Relaxed structures from a DFT study of an adlayer of NH2 on Al/Sc-terminated Al3Sc(111)

They can include metastable forms and reference structures, such as a clean host or a free molecule. Learned potentials proposed many of the starting structures, and made any amorphous part.

A slab (Al48H2NSc16), relaxed in rev-vdW-DF2 with the first 32 atoms held:
67
Lattice="11.5808 0 0 -5.7904 10.0292 0 0 0 25" pbc="T T F"
Sc 0 0 6
Al 2.895 0 6
Sc 5.79 0 6
Al 8.686 0 6
Al -1.448 2.507 6
Al 1.448 2.507 6
Al 4.343 2.507 6
Al 7.238 2.507 6
Sc -2.895 5.015 6
Al 0 5.015 6
Sc 2.895 5.015 6
Al 5.79 5.015 6
Al -4.343 7.522 6
Al -1.448 7.522 6
Al 1.448 7.522 6
Al 4.343 7.522 6
Al 1.448 0.836 8.364
Al 4.343 0.836 8.364
Al 7.238 0.836 8.364
Al 10.133 0.836 8.364
Sc 0 3.343 8.364
Al 2.895 3.343 8.364
Sc 5.79 3.343 8.364
Al 8.686 3.343 8.364
Al -1.448 5.85 8.364
Al 1.448 5.85 8.364
Al 4.343 5.85 8.364
Al 7.238 5.85 8.364
Sc -2.895 8.358 8.364
Al 0 8.358 8.364
Sc 2.895 8.358 8.364
Al 5.79 8.358 8.364
Sc 8.692 1.646 10.688
Sc 2.897 1.691 10.733
Al 4.335 4.167 10.73
Sc 0.002 6.686 10.714
Al -4.334 9.209 10.728
Al -0.006 1.715 10.769
Al 5.791 1.681 10.752
Al 7.191 4.149 10.844
Al -1.458 4.172 10.797
Al 1.392 4.163 10.763
Al -2.886 6.694 10.769
Al 2.896 6.71 10.761
Sc 5.796 6.669 10.765
Al -1.498 9.169 10.778
Al 1.473 9.162 10.757
Al 4.311 9.165 10.772
Sc -0.011 0.028 13.05
Sc 2.864 5.012 13.034
Al -4.265 7.708 13.049
Sc -0.007 10.007 13.045
Al 7.251 2.376 13.122
Al -1.446 2.53 13.224
Al 4.386 2.552 13.224
Sc 8.612 5.028 13.216
Al -1.452 7.536 13.246
Al 1.454 7.529 13.245
Al 2.887 9.974 13.241
Al 2.901 0.038 13.271
Al 1.409 2.527 13.258
Al -0.021 4.995 13.253
Al 5.679 5.008 13.339
Al 4.315 7.517 13.254
N 7.01 5.12 14.772
H 6.94 5.97 15.344
H 6.948 4.323 15.416

A slab (Al48H2NSc16), relaxed in rev-vdW-DF2 with the first 32 atoms held:
67
Lattice="11.5808 0 0 -5.7904 10.0292 0 0 0 25" pbc="T T F"
Sc 0 0 6
Al 2.895 0 6
Sc 5.79 0 6
Al 8.686 0 6
Al -1.448 2.507 6
Al 1.448 2.507 6
Al 4.343 2.507 6
Al 7.238 2.507 6
Sc -2.895 5.015 6
Al 0 5.015 6
Sc 2.895 5.015 6
Al 5.79 5.015 6
Al -4.343 7.522 6
Al -1.448 7.522 6
Al 1.448 7.522 6
Al 4.343 7.522 6
Al 1.448 0.836 8.364
Al 4.343 0.836 8.364
Al 7.238 0.836 8.364
Al 10.133 0.836 8.364
Sc 0 3.343 8.364
Al 2.895 3.343 8.364
Sc 5.79 3.343 8.364
Al 8.686 3.343 8.364
Al -1.448 5.85 8.364
Al 1.448 5.85 8.364
Al 4.343 5.85 8.364
Al 7.238 5.85 8.364
Sc -2.895 8.358 8.364
Al 0 8.358 8.364
Sc 2.895 8.358 8.364
Al 5.79 8.358 8.364
Sc 2.887 1.669 10.716
Sc 8.694 1.663 10.731
Al 7.241 4.16 10.729
Sc -0.028 6.69 10.688
Al 1.448 9.193 10.747
Al 4.324 9.203 10.734
Al 0.008 1.726 10.764
Al 5.79 1.728 10.78
Al -1.418 4.163 10.762
Al 1.44 4.188 10.8
Al 4.337 4.168 10.765
Al -2.908 6.728 10.771
Al 2.889 6.742 10.841
Sc 5.769 6.686 10.763
Al -4.334 9.182 10.757
Al -1.494 9.183 10.764
Sc 0.011 0.029 13.033
Sc 5.776 0.019 13.049
Al 5.908 4.85 13.045
Sc -2.869 5.01 13.052
Al 1.341 7.589 13.101
Al -1.405 2.538 13.246
Al 4.36 2.515 13.23
Al 0.004 5.002 13.219
Sc 2.941 5.073 13.213
Al -4.332 7.557 13.242
Al -2.906 10.017 13.248
Al 2.904 9.975 13.227
Al 1.441 2.526 13.261
Al 7.274 2.476 13.28
Al -1.487 7.544 13.256
Al 4.391 7.625 13.348
N 3.826 6.404 14.774
H 4.6 6.038 15.341
H 3.17 6.853 15.422

A slab (Al48H8N4Sc16), relaxed in rev-vdW-DF2 with the first 32 atoms held:
76
Lattice="11.5808 0 0 -5.7904 10.0292 0 0 0 25" pbc="T T F"
Sc 0 0 6
Al 2.895 0 6
Sc 5.79 0 6
Al 8.686 0 6
Al -1.448 2.507 6
Al 1.448 2.507 6
Al 4.343 2.507 6
Al 7.238 2.507 6
Sc -2.895 5.015 6
Al 0 5.015 6
Sc 2.895 5.015 6
Al 5.79 5.015 6
Al -4.343 7.522 6
Al -1.448 7.522 6
Al 1.448 7.522 6
Al 4.343 7.522 6
Al 1.448 0.836 8.364
Al 4.343 0.836 8.364
Al 7.238 0.836 8.364
Al 10.133 0.836 8.364
Sc 0 3.343 8.364
Al 2.895 3.343 8.364
Sc 5.79 3.343 8.364
Al 8.686 3.343 8.364
Al -1.448 5.85 8.364
Al 1.448 5.85 8.364
Al 4.343 5.85 8.364
Al 7.238 5.85 8.364
Sc -2.895 8.358 8.364
Al 0 8.358 8.364
Sc 2.895 8.358 8.364
Al 5.79 8.358 8.364
Sc 2.92 1.64 10.73
Sc 8.711 1.641 10.731
Al 0.016 1.654 10.742
Al 5.807 1.653 10.742
Al -1.494 4.171 10.709
Al 4.296 4.171 10.709
Al -2.879 6.668 10.742
Sc 0.025 6.655 10.73
Al 2.911 6.668 10.742
Sc 5.815 6.655 10.73
Al -4.389 9.185 10.709
Al 1.401 9.186 10.709
Al 1.373 4.126 10.83
Al 7.163 4.126 10.83
Al -1.522 9.141 10.83
Al 4.268 9.141 10.83
Al -1.4 2.692 13.032
Al 4.388 2.693 13.031
Al -4.299 7.706 13.031
Al 1.493 7.707 13.031
Al 1.424 2.389 13.117
Al 7.213 2.389 13.116
Al -1.474 7.404 13.116
Al 4.318 7.404 13.117
Sc 5.661 0.017 13.181
Sc 11.452 0.018 13.18
Sc 2.766 5.032 13.18
Sc 8.557 5.032 13.179
Al 2.754 0.032 13.319
Al 8.544 0.034 13.319
Al -0.142 5.05 13.319
Al 5.648 5.049 13.319
N 4.07 0.099 14.765
N 9.861 0.1 14.764
N 1.175 5.114 14.764
N 6.966 5.114 14.764
H 4.011 0.95 15.337
H 9.802 0.949 15.338
H 1.118 5.963 15.339
H 6.908 5.963 15.338
H 1.091 4.309 15.395
H 6.883 4.309 15.395
H -1.805 9.325 15.397
H 3.987 9.325 15.396

A slab (Al48H8N4Sc16), relaxed in rev-vdW-DF2 with the first 32 atoms held:
76
Lattice="11.5808 0 0 -5.7904 10.0292 0 0 0 25" pbc="T T F"
Sc 0 0 6
Al 2.895 0 6
Sc 5.79 0 6
Al 8.686 0 6
Al -1.448 2.507 6
Al 1.448 2.507 6
Al 4.343 2.507 6
Al 7.238 2.507 6
Sc -2.895 5.015 6
Al 0 5.015 6
Sc 2.895 5.015 6
Al 5.79 5.015 6
Al -4.343 7.522 6
Al -1.448 7.522 6
Al 1.448 7.522 6
Al 4.343 7.522 6
Al 1.448 0.836 8.364
Al 4.343 0.836 8.364
Al 7.238 0.836 8.364
Al 10.133 0.836 8.364
Sc 0 3.343 8.364
Al 2.895 3.343 8.364
Sc 5.79 3.343 8.364
Al 8.686 3.343 8.364
Al -1.448 5.85 8.364
Al 1.448 5.85 8.364
Al 4.343 5.85 8.364
Al 7.238 5.85 8.364
Sc -2.895 8.358 8.364
Al 0 8.358 8.364
Sc 2.895 8.358 8.364
Al 5.79 8.358 8.364
Al 0.014 1.614 10.739
Sc 2.926 1.622 10.729
Al 5.766 1.676 10.715
Sc 8.665 1.729 10.731
Al -1.46 4.161 10.713
Al 4.296 4.217 10.742
Al -2.881 6.628 10.739
Sc 0.03 6.637 10.729
Al 2.871 6.691 10.715
Sc 5.77 6.744 10.731
Al -4.355 9.176 10.713
Al 1.4 9.232 10.742
Al 1.378 4.097 10.838
Al 7.132 4.16 10.836
Al -1.518 9.112 10.838
Al 4.237 9.175 10.835
Al -1.251 2.467 13.046
Al -4.147 7.482 13.046
Al 8.539 0.129 13.123
Al 1.499 2.315 13.13
Al 4.398 2.701 13.06
Al 5.643 5.144 13.122
Al -1.396 7.33 13.131
Al 1.502 7.715 13.06
Sc 5.659 0.023 13.163
Sc 8.639 4.89 13.159
Sc 2.764 5.038 13.162
Sc 5.744 9.905 13.159
Al 7.107 2.462 13.293
Al -0.105 4.926 13.293
Al 4.212 7.476 13.294
Al -3 9.94 13.293
N 4.083 0.05 14.755
N 7.889 3.511 14.752
N 1.189 5.064 14.755
N 4.994 8.525 14.752
H 3.986 0.901 15.32
H 8.576 2.994 15.313
H 1.092 5.915 15.322
H 5.682 8.009 15.312
H 7.165 3.852 15.393
H 1.121 4.263 15.391
H 4.27 8.867 15.393
H -1.775 9.278 15.391

A slab (Al48H8N4Sc16), relaxed in rev-vdW-DF2 with the first 32 atoms held:
76
Lattice="11.5808 0 0 -5.7904 10.0292 0 0 0 25" pbc="T T F"
Sc 0 0 6
Al 2.895 0 6
Sc 5.79 0 6
Al 8.686 0 6
Al -1.448 2.507 6
Al 1.448 2.507 6
Al 4.343 2.507 6
Al 7.238 2.507 6
Sc -2.895 5.015 6
Al 0 5.015 6
Sc 2.895 5.015 6
Al 5.79 5.015 6
Al -4.343 7.522 6
Al -1.448 7.522 6
Al 1.448 7.522 6
Al 4.343 7.522 6
Al 1.448 0.836 8.364
Al 4.343 0.836 8.364
Al 7.238 0.836 8.364
Al 10.133 0.836 8.364
Sc 0 3.343 8.364
Al 2.895 3.343 8.364
Sc 5.79 3.343 8.364
Al 8.686 3.343 8.364
Al -1.448 5.85 8.364
Al 1.448 5.85 8.364
Al 4.343 5.85 8.364
Al 7.238 5.85 8.364
Sc -2.895 8.358 8.364
Al 0 8.358 8.364
Sc 2.895 8.358 8.364
Al 5.79 8.358 8.364
Al 0.038 1.617 10.718
Sc 2.931 1.621 10.728
Al 5.791 1.664 10.736
Al -1.484 4.194 10.685
Al 4.31 4.185 10.731
Sc 0.024 6.661 10.729
Al 2.892 6.694 10.734
Sc 5.786 6.695 10.66
Al -4.37 9.159 10.747
Al 1.397 9.222 10.726
Sc 8.696 1.693 10.825
Al 1.374 4.112 10.841
Al 7.155 4.138 10.829
Al -2.902 6.659 10.766
Al -1.518 9.128 10.829
Al 4.253 9.171 10.83
Al -1.191 2.661 12.927
Al 1.502 7.721 13.031
Al 1.523 2.33 13.141
Al 4.412 2.692 13.059
Al 5.676 5.107 13.108
Al -1.492 7.382 13.112
Al 4.308 7.434 13.092
Sc 5.657 0.02 13.18
Sc 8.613 4.941 13.159
Sc 2.788 5.039 13.154
Al 7.21 7.518 13.203
Sc 5.687 9.999 13.185
Al 7.141 2.458 13.343
Al -0.101 5.066 13.32
Al -3.036 9.928 13.319
Al 8.55 0.068 13.351
N 4.069 0.061 14.766
N 9.886 0.079 14.78
N 7.903 3.553 14.78
N 1.225 5.107 14.757
H 3.972 0.911 15.332
H 1.189 5.953 15.338
H 9.904 0.923 15.363
H 8.627 3.107 15.353
H 7.184 3.909 15.419
H 1.143 4.3 15.384
H -1.776 9.289 15.404
H 4.017 9.302 15.409

A slab (Al48H8N4Sc16), relaxed in rev-vdW-DF2 with the first 32 atoms held:
76
Lattice="11.5808 0 0 -5.7904 10.0292 0 0 0 25" pbc="T T F"
Sc 0 0 6
Al 2.895 0 6
Sc 5.79 0 6
Al 8.686 0 6
Al -1.448 2.507 6
Al 1.448 2.507 6
Al 4.343 2.507 6
Al 7.238 2.507 6
Sc -2.895 5.015 6
Al 0 5.015 6
Sc 2.895 5.015 6
Al 5.79 5.015 6
Al -4.343 7.522 6
Al -1.448 7.522 6
Al 1.448 7.522 6
Al 4.343 7.522 6
Al 1.448 0.836 8.364
Al 4.343 0.836 8.364
Al 7.238 0.836 8.364
Al 10.133 0.836 8.364
Sc 0 3.343 8.364
Al 2.895 3.343 8.364
Sc 5.79 3.343 8.364
Al 8.686 3.343 8.364
Al -1.448 5.85 8.364
Al 1.448 5.85 8.364
Al 4.343 5.85 8.364
Al 7.238 5.85 8.364
Sc -2.895 8.358 8.364
Al 0 8.358 8.364
Sc 2.895 8.358 8.364
Al 5.79 8.358 8.364
Sc 2.933 1.664 10.726
Sc 8.74 1.652 10.709
Al -1.478 4.205 10.714
Al 4.293 4.168 10.72
Sc 5.79 6.62 10.717
Al 2.904 6.674 10.74
Al -4.38 9.176 10.713
Al 1.413 9.212 10.715
Al 0.029 1.674 10.755
Al 5.804 1.69 10.801
Al 1.385 4.143 10.825
Al 7.202 4.143 10.811
Al -2.888 6.712 10.767
Sc 0.021 6.684 10.763
Al 4.274 9.136 10.839
Al -1.483 9.156 10.764
Al -1.364 2.728 13.033
Al -4.379 7.656 13.017
Al 1.516 7.724 13.045
Al -3.04 9.923 13.03
Al 1.465 2.388 13.146
Al 7.319 2.449 13.055
Al 4.335 7.376 13.122
Sc 11.455 0.016 13.175
Sc 5.689 0.065 13.184
Sc 2.761 5.021 13.187
Sc 8.571 5.077 13.194
Al -1.519 7.549 13.238
Al 8.563 0.058 13.292
Al 4.283 2.591 13.319
Al 5.659 4.938 13.326
Al -0.154 5.138 13.341
N 9.869 0.104 14.75
N 4.774 1.361 14.773
N 1.172 5.135 14.775
N 6.973 5.169 14.767
H 3.985 1.014 15.33
H 9.814 0.952 15.327
H 6.866 6.029 15.319
H 5.448 1.782 15.421
H 1.07 4.328 15.398
H 6.96 4.38 15.421
H 1.141 5.98 15.358
H 3.981 9.328 15.377

A slab (Al48H12N6Sc16), relaxed in rev-vdW-DF2 with the first 32 atoms held:
82
Lattice="11.5808 0 0 -5.7904 10.0292 0 0 0 25" pbc="T T F"
Sc 0 0 6
Al 2.895 0 6
Sc 5.79 0 6
Al 8.686 0 6
Al -1.448 2.507 6
Al 1.448 2.507 6
Al 4.343 2.507 6
Al 7.238 2.507 6
Sc -2.895 5.015 6
Al 0 5.015 6
Sc 2.895 5.015 6
Al 5.79 5.015 6
Al -4.343 7.522 6
Al -1.448 7.522 6
Al 1.448 7.522 6
Al 4.343 7.522 6
Al 1.448 0.836 8.364
Al 4.343 0.836 8.364
Al 7.238 0.836 8.364
Al 10.133 0.836 8.364
Sc 0 3.343 8.364
Al 2.895 3.343 8.364
Sc 5.79 3.343 8.364
Al 8.686 3.343 8.364
Al -1.448 5.85 8.364
Al 1.448 5.85 8.364
Al 4.343 5.85 8.364
Al 7.238 5.85 8.364
Sc -2.895 8.358 8.364
Al 0 8.358 8.364
Sc 2.895 8.358 8.364
Al 5.79 8.358 8.364
Sc 8.685 1.62 10.68
Al -1.505 4.203 10.709
Al 1.463 4.181 10.692
Al 4.303 4.191 10.719
Sc 5.789 6.635 10.68
Al -4.4 9.218 10.709
Al -1.432 9.196 10.692
Al 1.408 9.205 10.719
Al 0.013 1.745 10.842
Sc 2.91 1.679 10.81
Al 5.789 1.728 10.794
Al 7.225 4.176 10.844
Sc 0.015 6.693 10.809
Al 2.894 6.743 10.794
Al -2.882 6.76 10.842
Al 4.329 9.191 10.844
Al -0.01 4.805 12.923
Al -2.906 9.82 12.923
Al 10.018 2.694 12.962
Al 7.123 7.709 12.963
Sc 5.723 0.083 13.148
Al 7.308 2.476 13.053
Sc 2.828 5.098 13.148
Al 4.413 7.491 13.054
Sc 11.497 0.141 13.339
Al 1.511 2.589 13.298
Al 4.314 2.627 13.342
Al 5.672 4.986 13.274
Sc 8.601 5.156 13.34
Al -1.383 7.604 13.297
Al 1.419 7.641 13.342
Al 2.777 10 13.274
N 9.764 0.172 14.791
N 4.848 1.394 14.777
N 0.964 1.5 14.806
N 6.869 5.185 14.792
N 1.953 6.409 14.777
N -1.931 6.515 14.806
H 4.096 0.991 15.347
H 1.201 6.005 15.346
H 9.62 1.023 15.35
H 1.718 1.08 15.359
H 5.53 1.815 15.417
H 6.83 4.381 15.427
H 6.728 6.035 15.352
H -1.177 6.095 15.359
H 2.634 6.83 15.417
H 3.935 9.399 15.429
H 0.339 1.984 15.46
H -2.555 7 15.46

A slab (Al48H12N6Sc16), relaxed in rev-vdW-DF2 with the first 32 atoms held:
82
Lattice="11.5808 0 0 -5.7904 10.0292 0 0 0 25" pbc="T T F"
Sc 0 0 6
Al 2.895 0 6
Sc 5.79 0 6
Al 8.686 0 6
Al -1.448 2.507 6
Al 1.448 2.507 6
Al 4.343 2.507 6
Al 7.238 2.507 6
Sc -2.895 5.015 6
Al 0 5.015 6
Sc 2.895 5.015 6
Al 5.79 5.015 6
Al -4.343 7.522 6
Al -1.448 7.522 6
Al 1.448 7.522 6
Al 4.343 7.522 6
Al 1.448 0.836 8.364
Al 4.343 0.836 8.364
Al 7.238 0.836 8.364
Al 10.133 0.836 8.364
Sc 0 3.343 8.364
Al 2.895 3.343 8.364
Sc 5.79 3.343 8.364
Al 8.686 3.343 8.364
Al -1.448 5.85 8.364
Al 1.448 5.85 8.364
Al 4.343 5.85 8.364
Al 7.238 5.85 8.364
Sc -2.895 8.358 8.364
Al 0 8.358 8.364
Sc 2.895 8.358 8.364
Al 5.79 8.358 8.364
Al 0.016 1.618 10.683
Al 5.807 1.617 10.683
Sc 0.041 6.687 10.702
Sc 5.832 6.687 10.702
Al -4.367 9.187 10.702
Al 1.423 9.187 10.702
Sc 2.921 1.658 10.774
Sc 8.711 1.658 10.774
Al -1.468 4.169 10.772
Al 1.42 4.164 10.802
Al 4.323 4.168 10.772
Al 7.21 4.164 10.802
Al -2.858 6.659 10.753
Al 2.932 6.659 10.753
Al -1.52 9.154 10.812
Al 4.27 9.154 10.812
Al 1.273 2.383 12.978
Al 7.063 2.383 12.977
Al -4.27 7.708 13.031
Al 1.521 7.708 13.031
Al -1.38 2.643 13.094
Al 4.41 2.643 13.094
Al -0.022 5.091 13.121
Al 5.768 5.091 13.121
Al -1.465 7.412 13.09
Al 4.325 7.412 13.09
Sc -0.136 10.014 13.153
Sc 5.654 10.014 13.153
Al 2.757 0.064 13.31
Al 8.547 0.064 13.31
Sc 2.829 5.003 13.273
Sc 8.619 5.003 13.273
N 3.654 3.393 14.712
N 9.444 3.393 14.712
N 1.075 5.137 14.722
N 6.866 5.137 14.722
N 4.076 0.104 14.758
N 9.866 0.105 14.758
H 2.928 2.888 15.235
H 8.718 2.887 15.235
H 4.07 0.951 15.338
H 9.86 0.951 15.337
H 0.98 5.989 15.285
H 6.77 5.989 15.285
H -1.477 3.785 15.394
H 4.313 3.786 15.394
H 0.995 4.333 15.354
H 6.785 4.333 15.354
H -1.804 9.328 15.385
H 3.986 9.328 15.385

A slab (Al48H12N6Sc16), relaxed in rev-vdW-DF2 with the first 32 atoms held:
82
Lattice="11.5808 0 0 -5.7904 10.0292 0 0 0 25" pbc="T T F"
Sc 0 0 6
Al 2.895 0 6
Sc 5.79 0 6
Al 8.686 0 6
Al -1.448 2.507 6
Al 1.448 2.507 6
Al 4.343 2.507 6
Al 7.238 2.507 6
Sc -2.895 5.015 6
Al 0 5.015 6
Sc 2.895 5.015 6
Al 5.79 5.015 6
Al -4.343 7.522 6
Al -1.448 7.522 6
Al 1.448 7.522 6
Al 4.343 7.522 6
Al 1.448 0.836 8.364
Al 4.343 0.836 8.364
Al 7.238 0.836 8.364
Al 10.133 0.836 8.364
Sc 0 3.343 8.364
Al 2.895 3.343 8.364
Sc 5.79 3.343 8.364
Al 8.686 3.343 8.364
Al -1.448 5.85 8.364
Al 1.448 5.85 8.364
Al 4.343 5.85 8.364
Al 7.238 5.85 8.364
Sc -2.895 8.358 8.364
Al 0 8.358 8.364
Sc 2.895 8.358 8.364
Al 5.79 8.358 8.364
Sc 2.872 1.607 10.707
Al 0.004 1.689 10.733
Al -1.484 4.193 10.703
Al 4.271 4.166 10.709
Al 7.251 4.166 10.684
Sc 0.023 6.664 10.683
Al -4.393 9.175 10.713
Al 1.379 9.222 10.696
Al 5.794 1.726 10.825
Sc 8.693 1.652 10.798
Al -2.881 6.734 10.79
Al 2.913 6.702 10.811
Sc 5.819 6.657 10.778
Al -1.468 9.192 10.833
Al 4.325 9.171 10.766
Al 1.39 4.152 10.868
Al 5.784 4.765 12.916
Al 4.207 2.665 12.974
Al 1.39 7.731 12.961
Sc 11.518 0.017 13.128
Al 1.423 2.399 13.119
Al -1.364 2.737 13.053
Sc 8.625 5.102 13.132
Al -1.375 7.51 13.052
Al 2.922 9.892 13.095
Al 4.439 7.444 13.15
Sc 5.712 0.141 13.326
Al 7.34 2.566 13.263
Al -0.123 5.103 13.273
Sc 2.794 5.098 13.313
Al -4.357 7.615 13.321
Al -3.002 9.967 13.297
N 9.841 0.108 14.679
N 3.988 0.161 14.806
N 6.794 1.494 14.784
N 1.087 5.099 14.79
N 7.733 6.383 14.768
N 3.849 6.526 14.752
H 9.809 0.991 15.202
H 7.548 1.084 15.344
H 6.974 5.979 15.326
H 4.559 6.085 15.346
H 3.84 1.009 15.367
H 6.167 1.985 15.43
H 0.957 4.269 15.377
H 1.005 5.923 15.396
H -3.174 6.805 15.415
H 3.194 7.024 15.363
H -1.821 9.388 15.446
H 4.052 9.37 15.359

A slab (Al48H12N6Sc16), relaxed in rev-vdW-DF2 with the first 32 atoms held:
82
Lattice="11.5808 0 0 -5.7904 10.0292 0 0 0 25" pbc="T T F"
Sc 0 0 6
Al 2.895 0 6
Sc 5.79 0 6
Al 8.686 0 6
Al -1.448 2.507 6
Al 1.448 2.507 6
Al 4.343 2.507 6
Al 7.238 2.507 6
Sc -2.895 5.015 6
Al 0 5.015 6
Sc 2.895 5.015 6
Al 5.79 5.015 6
Al -4.343 7.522 6
Al -1.448 7.522 6
Al 1.448 7.522 6
Al 4.343 7.522 6
Al 1.448 0.836 8.364
Al 4.343 0.836 8.364
Al 7.238 0.836 8.364
Al 10.133 0.836 8.364
Sc 0 3.343 8.364
Al 2.895 3.343 8.364
Sc 5.79 3.343 8.364
Al 8.686 3.343 8.364
Al -1.448 5.85 8.364
Al 1.448 5.85 8.364
Al 4.343 5.85 8.364
Al 7.238 5.85 8.364
Sc -2.895 8.358 8.364
Al 0 8.358 8.364
Sc 2.895 8.358 8.364
Al 5.79 8.358 8.364
Al 5.833 1.642 10.703
Sc 8.697 1.633 10.734
Al -0.003 1.656 10.711
Al -1.499 4.162 10.707
Sc 5.809 6.679 10.681
Al -4.396 9.212 10.69
Al 1.407 9.173 10.694
Sc 2.94 1.654 10.772
Al 1.424 4.141 10.789
Al 4.319 4.166 10.772
Al 7.214 4.16 10.831
Al -2.876 6.687 10.778
Sc 0.012 6.656 10.766
Al 2.91 6.65 10.763
Al 4.254 9.149 10.82
Al -1.507 9.177 10.795
Al -4.367 7.736 12.944
Al 1.289 2.366 12.981
Al -1.461 2.678 13.029
Al 1.525 7.711 13.038
Sc 5.707 0.022 13.12
Al 7.22 2.413 13.111
Al 4.486 2.647 13.109
Al 0.007 4.907 13.094
Al 5.772 5.091 13.129
Al 4.321 7.403 13.091
Al -1.373 7.46 13.115
Sc 11.423 0.017 13.171
Al 2.787 0.029 13.275
Al 8.549 0.044 13.333
Sc 2.848 4.962 13.264
Sc 8.631 5.098 13.27
N 4.11 0.051 14.728
N 3.655 3.361 14.717
N 6.878 5.104 14.726
N 1.062 5.157 14.699
N -1.941 6.559 14.734
N 9.865 0.087 14.784
H 2.935 2.823 15.216
H 1.019 6.048 15.207
H 4.107 0.893 15.315
H 6.802 4.269 15.316
H 6.776 5.929 15.331
H -1.223 6.148 15.34
H -2.622 7.039 15.332
H 9.815 0.934 15.362
H 4.292 3.756 15.418
H 1.015 4.397 15.388
H -1.743 9.275 15.359
H 3.982 9.308 15.408

A slab (Al48H16N8Sc16), relaxed in rev-vdW-DF2 with the first 32 atoms held:
88
Lattice="11.5808 0 0 -5.7904 10.0292 0 0 0 25" pbc="T T F"
Sc 0 0 6
Al 2.895 0 6
Sc 5.79 0 6
Al 8.686 0 6
Al -1.448 2.507 6
Al 1.448 2.507 6
Al 4.343 2.507 6
Al 7.238 2.507 6
Sc -2.895 5.015 6
Al 0 5.015 6
Sc 2.895 5.015 6
Al 5.79 5.015 6
Al -4.343 7.522 6
Al -1.448 7.522 6
Al 1.448 7.522 6
Al 4.343 7.522 6
Al 1.448 0.836 8.364
Al 4.343 0.836 8.364
Al 7.238 0.836 8.364
Al 10.133 0.836 8.364
Sc 0 3.343 8.364
Al 2.895 3.343 8.364
Sc 5.79 3.343 8.364
Al 8.686 3.343 8.364
Al -1.448 5.85 8.364
Al 1.448 5.85 8.364
Al 4.343 5.85 8.364
Al 7.238 5.85 8.364
Sc -2.895 8.358 8.364
Al 0 8.358 8.364
Sc 2.895 8.358 8.364
Al 5.79 8.358 8.364
Sc 2.891 1.667 10.73
Sc 8.681 1.667 10.73
Al 1.493 4.186 10.676
Al 7.284 4.186 10.676
Al -2.925 6.66 10.679
Al 2.865 6.66 10.679
Al -0.022 1.654 10.796
Al 5.768 1.654 10.795
Al -1.385 4.171 10.772
Al 4.406 4.171 10.772
Sc -0.038 6.666 10.775
Sc 5.752 6.666 10.775
Al -4.372 9.191 10.773
Al -1.427 9.18 10.758
Al 1.419 9.191 10.773
Al 4.363 9.18 10.758
Al 1.428 2.73 12.941
Al 7.218 2.73 12.941
Al -4.215 7.417 12.982
Al 1.576 7.417 12.982
Al -3.014 9.972 13.009
Al 2.777 9.972 13.008
Al 4.309 2.462 13.087
Al 10.099 2.462 13.087
Sc -2.799 5.036 13.103
Sc 2.992 5.036 13.103
Al -1.541 7.637 13.089
Al 4.25 7.637 13.089
Sc 5.759 0.01 13.304
Sc 11.549 0.01 13.304
Al 0.076 5.027 13.274
Al 5.867 5.028 13.274
N 1.845 0.165 14.678
N 7.637 0.164 14.678
N 4.785 1.567 14.729
N 10.576 1.566 14.729
N -1.236 5.08 14.737
N 4.554 5.08 14.737
N -0.798 8.361 14.72
N 4.992 8.362 14.72
H 1.883 1.048 15.2
H 7.676 1.048 15.2
H -0.056 7.856 15.218
H 5.734 7.857 15.218
H 4.038 1.199 15.329
H 9.83 1.198 15.329
H -0.313 2.031 15.327
H 5.476 2.032 15.326
H -1.223 5.925 15.318
H 4.566 5.926 15.318
H -3.947 9.417 15.348
H 1.846 9.416 15.348
H -1.182 4.275 15.369
H 4.608 4.276 15.37
H -1.462 8.716 15.418
H 4.329 8.72 15.418

A slab (Al48H16N8Sc16), relaxed in rev-vdW-DF2 with the first 32 atoms held:
88
Lattice="11.5808 0 0 -5.7904 10.0292 0 0 0 25" pbc="T T F"
Sc 0 0 6
Al 2.895 0 6
Sc 5.79 0 6
Al 8.686 0 6
Al -1.448 2.507 6
Al 1.448 2.507 6
Al 4.343 2.507 6
Al 7.238 2.507 6
Sc -2.895 5.015 6
Al 0 5.015 6
Sc 2.895 5.015 6
Al 5.79 5.015 6
Al -4.343 7.522 6
Al -1.448 7.522 6
Al 1.448 7.522 6
Al 4.343 7.522 6
Al 1.448 0.836 8.364
Al 4.343 0.836 8.364
Al 7.238 0.836 8.364
Al 10.133 0.836 8.364
Sc 0 3.343 8.364
Al 2.895 3.343 8.364
Sc 5.79 3.343 8.364
Al 8.686 3.343 8.364
Al -1.448 5.85 8.364
Al 1.448 5.85 8.364
Al 4.343 5.85 8.364
Al 7.238 5.85 8.364
Sc -2.895 8.358 8.364
Al 0 8.358 8.364
Sc 2.895 8.358 8.364
Al 5.79 8.358 8.364
Sc 2.881 1.625 10.742
Sc 8.671 1.625 10.742
Al -1.528 4.175 10.69
Al 4.263 4.175 10.69
Sc -0.015 6.639 10.742
Sc 5.776 6.639 10.742
Al -4.423 9.189 10.69
Al 1.367 9.189 10.69
Al 0.001 1.69 10.779
Al 5.792 1.69 10.779
Al 1.431 4.179 10.773
Al 7.221 4.179 10.774
Al -2.894 6.704 10.779
Al 2.896 6.705 10.779
Al -1.464 9.194 10.774
Al 4.326 9.194 10.774
Al -1.491 2.7 12.963
Al 4.3 2.701 12.963
Al -4.386 7.715 12.963
Al 1.405 7.715 12.963
Al 1.521 2.47 13.114
Al 7.311 2.47 13.115
Al 0.036 4.873 13.086
Al 5.827 4.873 13.087
Al -1.374 7.484 13.116
Al 4.416 7.484 13.115
Al -2.859 9.888 13.087
Al 2.932 9.888 13.087
Sc -0.035 0.09 13.241
Sc 5.755 0.09 13.242
Sc -2.931 5.104 13.241
Sc 2.86 5.104 13.24
N 3.963 0.115 14.711
N 9.755 0.112 14.71
N 0.981 1.518 14.718
N 6.773 1.516 14.72
N 1.07 5.125 14.709
N 6.859 5.128 14.71
N -1.911 6.529 14.72
N 3.877 6.531 14.719
H 3.909 0.995 15.238
H 9.703 0.992 15.238
H 1.019 6.004 15.239
H 6.806 6.008 15.238
H 1.719 1.11 15.303
H 7.512 1.108 15.303
H 0.314 1.997 15.334
H 6.109 1.994 15.337
H -1.173 6.119 15.302
H 4.615 6.123 15.303
H -2.575 7.007 15.338
H 3.212 7.011 15.335
H 1.068 4.35 15.382
H 6.855 4.355 15.384
H -1.831 9.372 15.386
H 3.961 9.368 15.384
